Relaxed structures from a DFT study of the As vacancy at the As core of the 30° Shockley partial in GaAs (F-43m)

They can include metastable forms and reference structures, such as a clean host or a free molecule. Learned potentials proposed many of the starting structures, and made any amorphous part.

The defect in the dipole's cell (As287Ga288, charge -1), relaxed in r2SCAN:
575
Lattice="21.4436 -19.6645 0.9696 20.3312 19.6645 -0.8532 0 0 16.0337" pbc="T T T"
As 12.488 9.401 -0.364
Ga 28.719 10.236 -0.29
As 17.18 6.124 -0.189
As 24.145 6.121 -0.156
Ga 19.503 6.936 -0.155
Ga 26.452 6.939 -0.209
As 19.483 9.39 -0.167
As 26.423 9.392 -0.212
Ga 14.822 10.211 -0.237
Ga 21.801 10.207 -0.161
As 14.855 12.673 -0.208
Ga 24.125 13.482 -0.152
Ga 17.234 3.671 -0.121
Ga 24.208 3.668 -0.102
As 21.812 12.66 -0.123
Ga 17.188 13.486 -0.133
As 24.164 15.93 -0.075
As 17.26 15.942 -0.046
Ga 19.597 16.774 -0.017
As 12.836 -0.434 0.127
Ga 15.12 0.404 0.066
Ga 26.853 -2.86 0.232
Ga 12.938 -2.889 0.268
As 31.641 -3.584 0.391
Ga 10.691 -6.225 0.487
Ga 31.62 -6.068 0.49
As 10.679 -3.782 0.483
As 8.377 -6.99 0.592
Ga 6.139 -2.915 0.654
As 6.511 -0.508 0.832
Ga 34 -2.807 0.858
As 41.249 -0.43 1.109
Ga 4.175 0.404 1.077
Ga 38.957 0.41 1.163
As 4.305 2.862 1.234
As 34.166 -0.365 1.279
Ga 9.054 -0.567 1.429
Ga 6.691 3.591 1.403
As 6.661 6.088 1.393
Ga 34.491 3.747 1.503
As 34.525 6.191 1.532
Ga 8.978 6.926 1.556
Ga 11.323 10.254 1.612
As 11.322 2.798 1.689
As 32.19 2.994 1.671
As 13.655 6.099 1.716
Ga 29.904 6.997 1.668
As 29.885 9.439 1.689
Ga 13.689 3.624 1.794
Ga 27.673 3.677 1.845
As 27.617 6.134 1.786
Ga 15.991 6.921 1.8
Ga 22.985 6.935 1.849
As 15.987 9.386 1.78
As 22.958 9.39 1.84
Ga 18.316 10.203 1.835
Ga 25.27 10.207 1.803
As 25.264 12.661 1.84
As 30.04 -0.408 1.949
As 18.414 2.852 1.904
As 25.374 2.853 1.905
Ga 20.73 3.666 1.915
As 20.67 6.12 1.857
As 18.339 12.663 1.872
Ga 20.663 13.486 1.891
As 23.206 -0.423 2.041
Ga 25.509 0.4 2.003
As 20.726 15.94 1.976
Ga 23.05 16.777 1.964
As 16.239 -0.421 2.097
Ga 11.516 0.346 2.055
Ga 18.545 0.403 2.057
As 18.746 -16.791 2.21
Ga 21.067 -15.97 2.184
As 21.033 -3.69 2.182
Ga 16.382 -2.873 2.204
Ga 23.346 -2.875 2.186
As 21.117 -13.512 2.254
Ga 16.5 -12.671 2.31
Ga 23.443 -12.702 2.273
As 16.5 -10.22 2.33
As 23.454 -10.24 2.291
Ga 18.811 -9.409 2.288
Ga 25.779 -9.424 2.334
As 18.783 -6.956 2.267
As 25.765 -6.964 2.303
Ga 14.144 -6.145 2.34
Ga 21.096 -6.144 2.253
As 14.084 -3.693 2.283
As 28.047 -3.68 2.279
Ga 30.369 -2.822 2.316
Ga 28.09 -6.137 2.374
Ga 32.169 0.652 2.371
As 30.448 -10.258 2.478
Ga 11.866 -9.427 2.455
As 11.846 -6.976 2.481
As 32.791 -6.932 2.531
Ga 9.476 -2.947 2.483
Ga 7.237 -6.179 2.62
As 7.18 -3.729 2.701
Ga 35.134 -6.149 2.753
As 35.193 -3.691 2.84
Ga 37.552 -2.89 2.935
As 2.917 -0.434 3.002
Ga 0.62 0.411 3.022
As 37.799 -0.436 3.145
Ga 35.515 0.366 3.243
As 7.841 2.595 3.353
As 35.622 2.856 3.457
Ga 10.057 3.606 3.621
As 10.167 6.092 3.59
Ga 33.375 6.994 3.554
As 12.494 9.411 3.643
Ga 31.081 3.845 3.685
As 31.047 6.261 3.674
Ga 12.484 6.935 3.697
Ga 28.73 10.223 3.716
As 14.891 2.843 3.841
As 28.837 2.86 3.837
As 17.172 6.115 3.821
Ga 26.458 6.945 3.797
As 19.482 9.387 3.841
As 26.426 9.396 3.796
Ga 14.823 10.221 3.772
Ga 21.801 10.209 3.849
As 14.847 12.685 3.801
As 21.905 2.849 3.928
Ga 17.225 3.659 3.886
Ga 24.21 3.667 3.904
As 24.151 6.121 3.851
Ga 19.498 6.931 3.854
As 21.816 12.665 3.884
Ga 17.18 13.49 3.878
Ga 24.13 13.5 3.862
As 24.186 15.951 3.942
Ga 22.043 0.398 4.034
Ga 28.908 0.379 3.973
As 17.24 15.946 3.971
Ga 19.573 16.777 3.991
As 12.629 -0.444 4.147
As 19.745 -0.422 4.05
As 26.621 -0.424 4.05
Ga 14.986 0.397 4.05
As 22.215 -16.791 4.177
Ga 17.588 -15.968 4.23
Ga 24.56 -15.991 4.21
As 17.561 -3.692 4.204
As 24.525 -3.696 4.214
Ga 19.864 -2.874 4.175
Ga 26.843 -2.869 4.248
As 17.643 -13.508 4.296
As 24.604 -13.522 4.273
Ga 19.957 -12.692 4.264
Ga 26.938 -12.704 4.337
As 19.966 -10.233 4.289
Ga 15.345 -9.41 4.343
Ga 22.285 -9.42 4.288
As 15.318 -6.961 4.327
As 22.263 -6.963 4.266
Ga 24.584 -6.151 4.291
Ga 17.623 -6.144 4.271
Ga 12.911 -2.883 4.284
As 13.042 -10.232 4.427
As 26.953 -10.235 4.351
As 29.295 -6.934 4.404
As 31.657 -3.582 4.395
Ga 29.283 -9.41 4.456
Ga 10.659 -6.147 4.481
Ga 31.626 -6.066 4.496
As 10.608 -3.661 4.503
As 8.374 -6.993 4.603
As 6.473 -0.304 4.645
Ga 6.131 -2.736 4.756
Ga 34.04 -2.844 4.85
Ga 32.254 0.648 4.855
Ga 4.174 0.379 5.005
As 41.184 -0.423 5.115
Ga 38.891 0.411 5.194
As 4.284 2.861 5.232
Ga 6.662 3.657 5.222
As 34.379 -0.43 5.272
As 6.65 6.129 5.378
Ga 34.512 3.752 5.479
As 34.534 6.194 5.537
As 32.227 2.973 5.633
Ga 8.978 6.931 5.553
Ga 11.323 10.256 5.62
As 11.36 2.795 5.694
As 13.667 6.111 5.73
Ga 29.899 7.001 5.706
As 29.886 9.438 5.709
Ga 13.687 3.644 5.815
Ga 27.665 3.68 5.824
As 27.612 6.135 5.795
Ga 15.995 6.931 5.811
As 15.991 9.392 5.786
As 22.953 9.382 5.848
Ga 18.318 10.205 5.842
Ga 25.263 10.197 5.812
As 25.252 12.644 5.849
As 30.238 -0.351 5.943
As 18.419 2.851 5.907
As 25.368 2.852 5.914
Ga 20.733 3.664 5.92
As 20.67 6.117 5.863
Ga 22.984 6.931 5.854
As 18.339 12.662 5.876
Ga 20.659 13.487 5.895
As 16.259 -0.425 6.03
Ga 18.559 0.401 6.021
Ga 25.473 0.398 6.04
As 20.711 15.94 5.977
Ga 23.025 16.788 5.953
As 23.182 -0.427 6.065
As 18.727 -16.789 6.22
Ga 21.05 -15.966 6.188
As 21.03 -3.691 6.195
Ga 16.391 -2.875 6.195
Ga 23.342 -2.877 6.197
Ga 11.563 0.386 6.242
As 21.11 -13.507 6.261
Ga 16.506 -12.669 6.314
Ga 23.436 -12.692 6.27
As 16.501 -10.219 6.34
As 23.453 -10.231 6.296
Ga 18.812 -9.409 6.297
Ga 25.779 -9.415 6.341
As 18.783 -6.956 6.279
As 25.772 -6.953 6.311
Ga 14.153 -6.162 6.335
Ga 21.095 -6.145 6.263
As 14.1 -3.711 6.265
As 28.07 -3.659 6.284
Ga 30.398 -2.784 6.315
Ga 11.872 -9.445 6.435
As 11.858 -7.004 6.43
Ga 28.1 -6.122 6.38
As 30.448 -10.254 6.488
As 32.788 -6.93 6.542
Ga 7.215 -6.192 6.624
Ga 9.495 -2.992 6.624
As 7.198 -3.756 6.689
Ga 35.128 -6.147 6.772
As 35.175 -3.687 6.875
As 2.853 -0.416 6.936
Ga 7.252 0.4 6.853
Ga 37.528 -2.876 6.954
Ga 0.58 0.419 7.002
As 9.458 -0.6 7.233
As 37.713 -0.416 7.194
Ga 35.418 0.445 7.329
As 7.742 2.824 7.301
As 35.601 2.905 7.478
Ga 10.115 3.585 7.619
As 10.145 6.074 7.598
Ga 33.372 6.989 7.562
Ga 31.084 3.723 7.672
As 31.068 6.175 7.672
Ga 12.472 6.929 7.702
As 12.488 9.405 7.652
Ga 28.717 10.225 7.722
As 14.935 2.851 7.841
As 28.809 2.882 7.836
As 17.187 6.13 7.828
Ga 26.451 6.933 7.808
As 19.483 9.391 7.85
As 26.421 9.383 7.804
Ga 14.821 10.213 7.779
As 14.851 12.675 7.808
Ga 28.993 0.437 7.909
As 21.901 2.846 7.938
Ga 17.245 3.678 7.892
Ga 24.207 3.666 7.913
As 24.143 6.118 7.86
Ga 19.506 6.938 7.862
Ga 21.799 10.206 7.857
As 21.801 12.659 7.893
Ga 17.183 13.486 7.882
Ga 24.11 13.481 7.865
As 24.132 15.931 7.94
As 26.69 -0.411 8.029
Ga 15.186 0.41 8.048
Ga 22.01 0.394 8.049
As 17.245 15.942 7.97
Ga 19.575 16.777 7.997
As 12.94 -0.457 8.112
As 19.707 -0.421 8.062
As 22.201 -16.785 8.178
Ga 17.584 -15.96 8.244
Ga 24.541 -15.963 8.181
As 17.55 -3.689 8.212
As 24.532 -3.687 8.221
Ga 19.855 -2.872 8.184
Ga 26.853 -2.86 8.249
As 17.64 -13.501 8.308
As 24.591 -13.504 8.277
Ga 19.955 -12.687 8.273
Ga 26.927 -12.701 8.337
As 19.967 -10.229 8.299
Ga 22.286 -9.416 8.297
As 15.309 -6.964 8.339
As 22.267 -6.958 8.275
Ga 17.615 -6.143 8.281
Ga 24.588 -6.143 8.299
Ga 12.97 -2.915 8.284
As 13.027 -10.227 8.438
As 26.95 -10.233 8.359
Ga 15.337 -9.416 8.354
As 29.291 -6.933 8.415
As 31.643 -3.582 8.408
Ga 29.281 -9.408 8.464
Ga 10.72 -6.302 8.478
Ga 31.621 -6.065 8.508
As 10.744 -3.896 8.473
As 8.383 -7.007 8.597
Ga 6.095 -2.893 8.722
As 6.129 -0.425 8.85
Ga 34.003 -2.805 8.876
Ga 3.893 0.431 9
As 41.205 -0.425 9.118
Ga 38.926 0.411 9.179
As 4.22 2.878 9.232
As 34.178 -0.363 9.301
Ga 6.586 3.676 9.284
As 6.633 6.139 9.392
Ga 34.492 3.749 9.524
As 34.524 6.194 9.555
Ga 8.976 6.928 9.565
Ga 11.322 10.255 9.629
As 11.417 2.811 9.683
As 32.191 2.994 9.69
As 13.681 6.129 9.73
Ga 29.904 6.99 9.682
As 29.889 9.427 9.699
As 9.566 -0.622 9.757
Ga 13.729 3.671 9.805
As 27.616 6.129 9.803
Ga 16.006 6.943 9.817
As 15.995 9.4 9.797
Ga 25.266 10.2 9.817
As 25.259 12.648 9.847
As 18.424 2.854 9.919
As 25.372 2.852 9.923
Ga 20.734 3.668 9.931
Ga 27.672 3.674 9.863
As 20.673 6.12 9.874
Ga 22.985 6.933 9.866
As 22.956 9.385 9.856
Ga 18.319 10.211 9.852
As 18.335 12.667 9.889
Ga 20.655 13.485 9.908
As 30.044 -0.407 9.967
Ga 11.75 0.397 10.049
Ga 25.503 0.399 10.021
As 20.702 15.939 9.992
Ga 23.017 16.771 9.971
As 16.275 -0.419 10.1
As 23.199 -0.424 10.059
Ga 18.566 0.404 10.068
As 18.73 -16.789 10.226
Ga 21.046 -15.961 10.192
As 21.03 -3.689 10.201
Ga 16.4 -2.871 10.217
Ga 23.344 -2.875 10.204
As 21.107 -13.504 10.27
Ga 16.5 -12.671 10.33
Ga 23.43 -12.689 10.282
As 23.448 -10.23 10.308
Ga 18.81 -9.41 10.307
As 18.781 -6.955 10.287
As 25.764 -6.958 10.321
Ga 21.095 -6.144 10.272
As 14.112 -3.71 10.297
As 28.047 -3.678 10.297
Ga 30.37 -2.821 10.334
As 16.498 -10.22 10.351
Ga 25.774 -9.417 10.351
Ga 14.152 -6.161 10.353
Ga 28.089 -6.135 10.392
Ga 9.547 -3.009 10.402
Ga 32.176 0.652 10.391
As 30.445 -10.257 10.496
Ga 11.874 -9.448 10.473
As 11.862 -7.011 10.493
As 32.791 -6.932 10.548
Ga 7.231 -6.203 10.618
As 7.245 -3.764 10.665
Ga 7.48 0.417 10.715
Ga 35.134 -6.148 10.772
As 35.192 -3.69 10.86
Ga 37.551 -2.888 10.958
As 2.798 -0.431 10.997
Ga 0.531 0.417 11.052
As 37.808 -0.436 11.182
Ga 35.522 0.366 11.274
As 7.793 2.822 11.285
As 35.622 2.857 11.479
Ga 10.164 3.586 11.613
As 10.157 6.074 11.601
Ga 33.374 6.999 11.581
Ga 31.082 3.846 11.704
As 31.046 6.262 11.694
Ga 12.483 6.932 11.707
As 12.49 9.408 11.66
Ga 28.734 10.213 11.723
As 17.183 6.125 11.837
Ga 26.457 6.944 11.813
As 26.427 9.393 11.809
Ga 14.822 10.221 11.789
As 14.847 12.685 11.821
As 21.904 2.849 11.947
As 14.921 2.855 11.851
As 28.836 2.861 11.855
Ga 17.241 3.671 11.902
Ga 24.208 3.666 11.922
As 24.151 6.12 11.868
Ga 19.503 6.937 11.87
As 19.485 9.391 11.857
Ga 21.802 10.208 11.864
As 21.813 12.662 11.898
Ga 17.181 13.491 11.899
Ga 24.126 13.482 11.869
As 24.173 15.936 11.938
Ga 28.907 0.38 11.99
As 17.242 15.947 11.994
Ga 19.575 16.778 12.017
As 12.763 -0.44 12.141
As 19.738 -0.42 12.079
As 26.619 -0.423 12.068
Ga 15.064 0.408 12.071
Ga 22.037 0.398 12.057
As 22.183 -16.786 12.192
Ga 24.516 -15.96 12.207
As 17.56 -3.689 12.228
As 24.522 -3.696 12.233
Ga 19.863 -2.872 12.196
Ga 17.587 -15.968 12.253
As 17.643 -13.507 12.318
As 24.584 -13.503 12.291
Ga 19.957 -12.691 12.287
As 19.965 -10.232 12.31
Ga 22.284 -9.42 12.311
As 22.261 -6.963 12.287
Ga 24.583 -6.151 12.312
Ga 17.62 -6.141 12.293
Ga 12.933 -2.889 12.285
Ga 26.841 -2.868 12.265
Ga 26.917 -12.692 12.354
As 26.948 -10.227 12.37
Ga 15.342 -9.408 12.367
As 15.314 -6.959 12.354
As 29.295 -6.934 12.422
As 31.657 -3.582 12.414
As 13.038 -10.226 12.461
Ga 29.282 -9.409 12.474
Ga 10.673 -6.154 12.479
Ga 31.626 -6.067 12.514
As 10.643 -3.692 12.47
As 8.388 -7.011 12.597
Ga 6.156 -2.909 12.707
As 6.338 -0.447 12.719
Ga 34.04 -2.845 12.871
Ga 4.054 0.408 12.948
Ga 32.255 0.648 12.877
As 41.204 -0.426 13.186
Ga 38.905 0.409 13.243
As 4.249 2.863 13.222
As 34.38 -0.431 13.297
Ga 6.601 3.665 13.296
As 6.644 6.13 13.388
Ga 34.512 3.753 13.502
As 34.533 6.195 13.56
Ga 8.982 6.923 13.571
Ga 11.322 10.253 13.638
As 11.389 2.806 13.704
As 32.227 2.975 13.652
As 13.674 6.122 13.742
Ga 29.899 7.008 13.724
As 29.883 9.446 13.728
Ga 13.71 3.661 13.815
Ga 27.664 3.683 13.842
As 27.612 6.139 13.813
Ga 16.002 6.939 13.824
As 15.996 9.398 13.803
Ga 25.265 10.196 13.825
As 18.418 2.852 13.929
As 25.367 2.854 13.932
Ga 20.732 3.665 13.94
As 20.671 6.118 13.882
Ga 22.984 6.931 13.871
As 22.955 9.382 13.864
Ga 18.323 10.21 13.859
As 25.258 12.643 13.859
As 18.348 12.667 13.895
Ga 20.671 13.491 13.914
As 30.237 -0.351 13.96
As 20.736 15.947 13.993
Ga 23.062 16.783 13.975
As 16.25 -0.419 14.086
As 23.18 -0.426 14.086
Ga 18.552 0.402 14.061
Ga 25.471 0.399 14.058
As 18.731 -16.79 14.244
Ga 21.053 -15.969 14.218
As 21.028 -3.69 14.216
Ga 16.385 -2.87 14.219
Ga 23.34 -2.877 14.216
Ga 11.623 0.391 14.154
As 21.111 -13.51 14.286
Ga 16.505 -12.667 14.336
Ga 23.436 -12.696 14.305
As 23.454 -10.235 14.321
Ga 18.811 -9.408 14.318
As 18.781 -6.955 14.3
As 25.773 -6.957 14.332
Ga 21.093 -6.144 14.284
As 14.091 -3.698 14.293
As 28.069 -3.66 14.301
Ga 30.396 -2.785 14.332
As 16.5 -10.217 14.362
Ga 25.781 -9.421 14.369
Ga 14.144 -6.149 14.358
Ga 28.1 -6.123 14.398
As 30.447 -10.262 14.503
Ga 11.863 -9.415 14.469
As 11.84 -6.964 14.47
Ga 9.512 -2.957 14.545
As 32.788 -6.933 14.56
Ga 7.233 -6.224 14.618
As 7.241 -3.8 14.676
Ga 35.128 -6.149 14.792
Ga 7.342 0.408 14.769
As 35.178 -3.689 14.895
As 9.527 -0.561 14.925
Ga 37.532 -2.879 14.977
As 3.008 -0.426 15.02
Ga 0.682 0.403 15.06
As 37.717 -0.42 15.227
As 7.739 2.818 15.318
Ga 35.42 0.444 15.354
As 35.606 2.903 15.497
Ga 10.11 3.578 15.618
As 10.143 6.069 15.615
Ga 33.368 6.997 15.582
Ga 31.083 3.727 15.689
As 31.066 6.181 15.691
Ga 12.469 6.923 15.716
Ga 28.993 0.438 15.925
As 14.913 2.845 15.861
As 28.809 2.884 15.852
As 26.691 -0.411 16.044
As 21.901 2.848 15.957
As 19.704 -0.42 16.091
Ga 22.009 0.395 16.073
As 22.228 -16.795 16.203
Ga 24.568 -15.99 16.233
As 17.544 -3.686 16.235
As 24.534 -3.688 16.238
Ga 19.85 -2.871 16.205
Ga 17.589 -15.962 16.267
As 17.642 -13.504 16.327
As 24.606 -13.526 16.303
Ga 19.957 -12.69 16.297
As 19.969 -10.231 16.317
Ga 22.288 -9.418 16.319
As 22.268 -6.961 16.293
Ga 17.61 -6.14 16.3
Ga 24.589 -6.145 16.317
Ga 26.945 -12.73 16.381
As 26.957 -10.253 16.383
Ga 15.334 -9.408 16.374
As 15.302 -6.955 16.36
As 29.291 -6.938 16.43
As 13.023 -10.215 16.46
Ga 29.282 -9.414 16.482
